Relaxed structures: P-3m1 CaZn2P2(0001) on Fd-3m Si(111)

1 cell of CaZn2P2(0001) on 1 of Si(111), with [1-210] along [10-1]; the film is strained by −4.1% and −4.1% in the plane and +2.5% along its normal. The learned potential PET-MAD placed the film on the substrate, for up to three pairs of terminations. DFT then relaxed up to 6 Å on each side of the interface, with the rest of the substrate held and the rest of the film rigid, and the same atoms of each slab alone.

The strained slab of P-3m1 CaZn2P2(0001) alone (4 Ca, 8 P and 8 Zn atoms), relaxed in r2SCAN+rVV10:
20
Lattice="3.8403 0 0 -1.9202 3.3258 0 0 0 40.32" pbc="T T F"
Zn -0.028 2.208 7.381
P 1.893 3.317 7.814
Ca 1.893 1.1 9.738
P -0.028 2.209 11.56
Zn 1.893 3.317 12.315
Zn -0.027 2.209 14.091
P 1.893 3.318 14.854
Ca 1.893 1.1 16.681
P -0.027 2.208 18.509
Zn 1.893 3.317 19.272
Zn -0.027 2.209 21.048
P 1.893 3.318 21.811
Ca 1.893 1.1 23.638
P -0.027 2.208 25.466
Zn 1.893 3.317 26.228
Zn -0.027 2.209 28.005
P 1.893 3.317 28.759
Ca 1.894 1.099 30.57
P -0.027 2.207 32.515
Zn 1.894 3.315 32.937
